Relaxed surfaces of Ti3Nb2Mo (P21/m)

Miller indices refer to the conventional cell with roughly a = 5.7 Å, b = 4.5 Å, c = 8.0 Å, beta = 90.0°. A slab's termination, or an adsorbate's site, needn't be the most stable one. Unless it was free, the lattice is the bulk crystal's, which may come from another functional.

A (10-1) slab (4 Mo, 8 Nb and 12 Ti atoms), relaxed in RPBE:
24
Lattice="4.582 0 0 0 9.8381 0 0 0 21.9874" pbc="T T F"
Ti 3.437 1.767 7.631
Mo 1.146 3.259 7.634
Ti 1.146 6.572 7.576
Nb 3.437 8.183 7.562
Ti 3.437 4.672 7.69
Nb 1.146 9.712 7.674
Ti 1.146 4.758 9.748
Nb 3.437 6.558 9.742
Ti 3.437 9.792 9.733
Ti 1.146 1.672 9.801
Mo 3.437 3.186 9.881
Nb 1.146 8.169 9.941
Nb 3.437 4.868 12.047
Mo 1.146 0.013 12.106
Ti 3.437 1.527 12.187
Nb 1.146 6.479 12.245
Ti 3.437 8.279 12.24
Ti 1.146 3.245 12.255
Nb 3.437 3.325 14.314
Ti 1.146 8.365 14.298
Ti 1.146 1.432 14.356
Nb 1.146 4.854 14.426
Ti 3.437 6.465 14.411
Mo 3.437 9.778 14.354

A (10-1) slab with H added as an adsorbate (1 H, 8 Mo, 16 Nb and 24 Ti atoms), relaxed in RPBE with the first 24 atoms held:
49
Lattice="9.1641 0 0 0 9.8381 0 0 0 21.9874" pbc="T T F"
Ti 1.146 6.572 6.326
Ti 5.728 6.572 6.326
Nb 3.437 8.183 6.312
Nb 8.019 8.183 6.312
Ti 3.437 1.767 6.381
Ti 8.019 1.767 6.381
Mo 1.146 3.259 6.384
Mo 5.728 3.259 6.384
Ti 3.437 4.672 6.44
Ti 8.019 4.672 6.44
Nb 1.146 9.712 6.424
Nb 5.728 9.712 6.424
Ti 1.146 4.758 8.498
Ti 5.728 4.758 8.498
Nb 3.437 6.558 8.492
Nb 8.019 6.558 8.492
Ti 3.437 9.792 8.483
Ti 8.019 9.792 8.483
Ti 1.146 1.672 8.551
Ti 5.728 1.672 8.551
Mo 3.437 3.186 8.631
Mo 8.019 3.186 8.631
Nb 1.146 8.169 8.691
Nb 5.728 8.169 8.691
Nb 3.441 4.861 10.794
Nb 8.017 4.865 10.792
Mo 1.148 0.006 10.879
Mo 5.718 0.002 10.851
Ti 8.02 1.523 10.937
Ti 3.431 1.521 10.952
Ti 5.724 3.234 11.008
Ti 1.145 3.251 10.986
Nb 1.15 6.472 10.967
Nb 5.73 6.477 10.991
Ti 3.435 8.277 11.006
Ti 8.026 8.278 10.998
Ti 1.134 1.429 13.131
Ti 5.716 1.429 13.122
Nb 3.428 3.326 13.068
Nb 8.026 3.331 13.056
Ti 5.722 8.349 13.057
Ti 1.14 8.359 13.075
Mo 3.481 9.776 13.118
Mo 8.007 9.788 13.107
Nb 5.734 4.848 13.175
Nb 1.152 4.864 13.16
Ti 3.44 6.454 13.173
Ti 8.036 6.45 13.167
H 0.418 9.793 14.278

A (10-1) slab with H added as an adsorbate (1 H, 8 Mo, 16 Nb and 24 Ti atoms), relaxed in RPBE with the first 24 atoms held:
49
Lattice="9.1641 0 0 0 9.8381 0 0 0 21.9874" pbc="T T F"
Ti 1.146 6.572 6.326
Ti 5.728 6.572 6.326
Nb 3.437 8.183 6.312
Nb 8.019 8.183 6.312
Ti 3.437 1.767 6.381
Ti 8.019 1.767 6.381
Mo 1.146 3.259 6.384
Mo 5.728 3.259 6.384
Ti 3.437 4.672 6.44
Ti 8.019 4.672 6.44
Nb 1.146 9.712 6.424
Nb 5.728 9.712 6.424
Ti 1.146 4.758 8.498
Ti 5.728 4.758 8.498
Nb 3.437 6.558 8.492
Nb 8.019 6.558 8.492
Ti 3.437 9.792 8.483
Ti 8.019 9.792 8.483
Ti 1.146 1.672 8.551
Ti 5.728 1.672 8.551
Mo 3.437 3.186 8.631
Mo 8.019 3.186 8.631
Nb 1.146 8.169 8.691
Nb 5.728 8.169 8.691
Nb 3.437 4.859 10.798
Nb 8.017 4.857 10.798
Mo 5.722 0.008 10.866
Ti 3.438 1.54 10.901
Ti 8.024 1.519 10.945
Mo 1.156 9.837 10.863
Ti 1.148 3.24 11.012
Ti 5.732 3.245 11.012
Nb 1.145 6.472 10.997
Nb 5.72 6.474 11
Ti 3.43 8.278 10.99
Ti 8.015 8.274 10.995
Ti 5.757 8.355 13.048
Ti 1.201 1.409 13.103
Ti 5.734 1.427 13.118
Nb 3.461 3.29 13.05
Nb 8.041 3.327 13.072
Ti 1.127 8.34 13.072
Mo 8.001 9.784 13.11
Nb 1.16 4.843 13.181
Nb 5.714 4.847 13.187
Ti 8.007 6.449 13.161
Ti 3.399 6.505 13.184
Mo 3.418 9.733 13.17
H 2.849 8.226 14.209

A (10-1) slab with H added as an adsorbate (1 H, 8 Mo, 16 Nb and 24 Ti atoms), relaxed in RPBE with the first 24 atoms held:
49
Lattice="9.1641 0 0 0 9.8381 0 0 0 21.9874" pbc="T T F"
Ti 1.146 6.572 6.326
Ti 5.728 6.572 6.326
Nb 3.437 8.183 6.312
Nb 8.019 8.183 6.312
Ti 3.437 1.767 6.381
Ti 8.019 1.767 6.381
Mo 1.146 3.259 6.384
Mo 5.728 3.259 6.384
Ti 3.437 4.672 6.44
Ti 8.019 4.672 6.44
Nb 1.146 9.712 6.424
Nb 5.728 9.712 6.424
Ti 1.146 4.758 8.498
Ti 5.728 4.758 8.498
Nb 3.437 6.558 8.492
Nb 8.019 6.558 8.492
Ti 3.437 9.792 8.483
Ti 8.019 9.792 8.483
Ti 1.146 1.672 8.551
Ti 5.728 1.672 8.551
Mo 3.437 3.186 8.631
Mo 8.019 3.186 8.631
Nb 1.146 8.169 8.691
Nb 5.728 8.169 8.691
Mo 1.148 0.008 10.847
Nb 3.428 4.852 10.809
Nb 8.025 4.867 10.803
Mo 5.729 0.007 10.854
Ti 3.438 1.518 10.94
Ti 8.029 1.515 10.93
Ti 1.136 3.238 11.007
Ti 5.737 3.242 11.007
Nb 1.144 6.49 10.981
Nb 5.724 6.467 10.994
Ti 3.426 8.278 10.992
Ti 8.023 8.282 10.993
Nb 8.071 3.326 13.048
Ti 5.713 8.367 13.041
Ti 1.177 1.418 13.106
Ti 5.748 1.43 13.102
Nb 3.429 3.311 13.086
Ti 3.485 6.457 13.146
Ti 1.102 8.294 13.094
Mo 3.423 9.78 13.108
Mo 8.028 9.79 13.106
Nb 5.689 4.832 13.183
Nb 1.129 4.969 13.246
Ti 7.999 6.478 13.182
H 0.522 6.617 14.253

A (10-1) slab with OH added as an adsorbate (1 H, 8 Mo, 16 Nb, 1 O and 24 Ti atoms), relaxed in RPBE with the first 24 atoms held:
50
Lattice="9.1641 0 0 0 9.8381 0 0 0 21.9874" pbc="T T F"
Ti 1.146 6.572 6.326
Ti 5.728 6.572 6.326
Nb 3.437 8.183 6.312
Nb 8.019 8.183 6.312
Ti 3.437 1.767 6.381
Ti 8.019 1.767 6.381
Mo 1.146 3.259 6.384
Mo 5.728 3.259 6.384
Ti 3.437 4.672 6.44
Ti 8.019 4.672 6.44
Nb 1.146 9.712 6.424
Nb 5.728 9.712 6.424
Ti 1.146 4.758 8.498
Ti 5.728 4.758 8.498
Nb 3.437 6.558 8.492
Nb 8.019 6.558 8.492
Ti 3.437 9.792 8.483
Ti 8.019 9.792 8.483
Ti 1.146 1.672 8.551
Ti 5.728 1.672 8.551
Mo 3.437 3.186 8.631
Mo 8.019 3.186 8.631
Nb 1.146 8.169 8.691
Nb 5.728 8.169 8.691
Mo 1.149 0.005 10.843
Nb 3.433 4.872 10.804
Nb 8.023 4.856 10.806
Mo 5.733 0.01 10.851
Ti 3.435 1.512 10.921
Ti 8.029 1.518 10.939
Ti 1.161 3.238 10.995
Ti 5.72 3.246 10.999
Nb 1.148 6.483 10.984
Nb 5.725 6.478 11.002
Ti 3.432 8.282 11.012
Ti 8.033 8.277 10.992
Nb 3.4 3.326 13.031
Ti 5.736 8.376 13.045
Ti 1.121 1.431 13.098
Ti 5.722 1.445 13.092
Nb 8.023 3.31 13.092
Ti 7.944 6.446 13.129
Ti 1.18 8.306 13.139
Mo 3.455 9.818 13.093
Mo 8.06 9.791 13.108
Nb 5.752 4.834 13.193
Nb 1.141 4.925 13.24
Ti 3.489 6.473 13.24
O 1.749 6.725 14.486
H 1.792 6.797 15.455

A (10-1) slab with OH added as an adsorbate (1 H, 8 Mo, 16 Nb, 1 O and 24 Ti atoms), relaxed in RPBE with the first 24 atoms held:
50
Lattice="9.1641 0 0 0 9.8381 0 0 0 21.9874" pbc="T T F"
Ti 1.146 6.572 6.326
Ti 5.728 6.572 6.326
Nb 3.437 8.183 6.312
Nb 8.019 8.183 6.312
Ti 3.437 1.767 6.381
Ti 8.019 1.767 6.381
Mo 1.146 3.259 6.384
Mo 5.728 3.259 6.384
Ti 3.437 4.672 6.44
Ti 8.019 4.672 6.44
Nb 1.146 9.712 6.424
Nb 5.728 9.712 6.424
Ti 1.146 4.758 8.498
Ti 5.728 4.758 8.498
Nb 3.437 6.558 8.492
Nb 8.019 6.558 8.492
Ti 3.437 9.792 8.483
Ti 8.019 9.792 8.483
Ti 1.146 1.672 8.551
Ti 5.728 1.672 8.551
Mo 3.437 3.186 8.631
Mo 8.019 3.186 8.631
Nb 1.146 8.169 8.691
Nb 5.728 8.169 8.691
Nb 3.433 4.864 10.796
Nb 8.016 4.856 10.793
Mo 5.724 0.007 10.863
Ti 3.437 1.537 10.901
Ti 8.024 1.521 10.93
Mo 1.148 9.836 10.859
Ti 1.146 3.24 10.989
Ti 5.723 3.252 11.007
Nb 1.142 6.474 11.025
Nb 5.723 6.479 10.998
Ti 3.427 8.282 11.005
Ti 8.021 8.271 10.994
Nb 3.462 3.285 13.04
Ti 5.782 8.369 13.022
Ti 1.187 1.419 13.067
Ti 5.72 1.432 13.115
Nb 8.026 3.308 13.064
Ti 7.997 6.451 13.15
Ti 1.079 8.356 13.126
Mo 8.016 9.794 13.119
Nb 1.114 4.803 13.175
Nb 5.703 4.847 13.182
Ti 3.383 6.482 13.223
Mo 3.432 9.764 13.177
O 2.75 8.028 14.472
H 2.694 8.075 15.441
